Relaxed crystal structures

EuPd2Sn2 (P4/nmm), relaxed in r2SCAN:
{"group": "P4/nmm", "origin": 2, "cell": {"a": 4.59, "c": 10.767}, "sites": [["Eu", "2c", 0.25, 0.25, 0.2451], ["Pd", "2a", 0.75, 0.25, 0], ["Pd", "2c", 0.25, 0.25, 0.6313], ["Sn", "2b", 0.75, 0.25, 0.5], ["Sn", "2c", 0.25, 0.25, 0.8756]]}

BaZn2SnSb (P4/nmm), relaxed in r2SCAN:
{"group": "P4/nmm", "origin": 2, "cell": {"a": 4.947, "c": 10.668}, "sites": [["Ba", "2c", 0.25, 0.25, 0.2468], ["Zn", "2a", 0.75, 0.25, 0], ["Zn", "2c", 0.25, 0.25, 0.6223], ["Sn", "2b", 0.75, 0.25, 0.5], ["Sb", "2c", 0.25, 0.25, 0.877]]}

BaNi2Sn2 (P4/nmm), no spin, relaxed in r2SCAN:
{"group": "P4/nmm", "origin": 2, "cell": {"a": 4.591, "c": 10.52}, "sites": [["Ba", "2c", 0.25, 0.25, 0.2441], ["Ni", "2a", 0.75, 0.25, 0], ["Ni", "2c", 0.25, 0.25, 0.6249], ["Sn", "2b", 0.75, 0.25, 0.5], ["Sn", "2c", 0.25, 0.25, 0.8869]]}

BaPd2Sn2 (P4/nmm), relaxed in r2SCAN:
{"group": "P4/nmm", "origin": 2, "cell": {"a": 4.764, "c": 10.813}, "sites": [["Ba", "2c", 0.25, 0.25, 0.2471], ["Pd", "2a", 0.75, 0.25, 0], ["Pd", "2c", 0.25, 0.25, 0.6279], ["Sn", "2b", 0.75, 0.25, 0.5], ["Sn", "2c", 0.25, 0.25, 0.884]]}

BaRh2Sn2 (P4/nmm), no spin, relaxed in r2SCAN:
{"group": "P4/nmm", "origin": 2, "cell": {"a": 4.629, "c": 10.888}, "sites": [["Ba", "2c", 0.25, 0.25, 0.2458], ["Rh", "2a", 0.75, 0.25, 0], ["Rh", "2c", 0.25, 0.25, 0.6271], ["Sn", "2b", 0.75, 0.25, 0.5], ["Sn", "2c", 0.25, 0.25, 0.8788]]}

BaRh2SnGe (P4/nmm), relaxed in r2SCAN:
{"group": "P4/nmm", "origin": 2, "cell": {"a": 4.466, "c": 10.719}, "sites": [["Ba", "2c", 0.25, 0.25, 0.2385], ["Rh", "2a", 0.75, 0.25, 0], ["Rh", "2c", 0.25, 0.25, 0.6425], ["Sn", "2b", 0.75, 0.25, 0.5], ["Ge", "2c", 0.25, 0.25, 0.8876]]}

BaRh2SnGe (P4/nmm), relaxed in r2SCAN:
{"group": "P4/nmm", "origin": 2, "cell": {"a": 4.306, "c": 12.34}, "sites": [["Ba", "2c", 0.25, 0.25, 0.2356], ["Rh", "2a", 0.75, 0.25, 0], ["Sn", "2c", 0.25, 0.25, 0.6154], ["Rh", "2b", 0.75, 0.25, 0.5], ["Ge", "2c", 0.25, 0.25, 0.9038]]}

BaIr2SnGe (P4/nmm), relaxed in r2SCAN:
{"group": "P4/nmm", "origin": 2, "cell": {"a": 4.3, "c": 12.281}, "sites": [["Ba", "2c", 0.25, 0.25, 0.2369], ["Ir", "2a", 0.75, 0.25, 0], ["Sn", "2c", 0.25, 0.25, 0.6187], ["Ir", "2b", 0.75, 0.25, 0.5], ["Ge", "2c", 0.25, 0.25, 0.9005]]}

KIr2SnSb (P4/nmm), relaxed in r2SCAN:
{"group": "P4/nmm", "origin": 2, "cell": {"a": 4.137, "c": 15.012}, "sites": [["K", "2c", 0.25, 0.25, 0.2535], ["Ir", "2a", 0.75, 0.25, 0], ["Sn", "2c", 0.25, 0.25, 0.6081], ["Ir", "2b", 0.75, 0.25, 0.5], ["Sb", "2c", 0.25, 0.25, 0.8958]]}
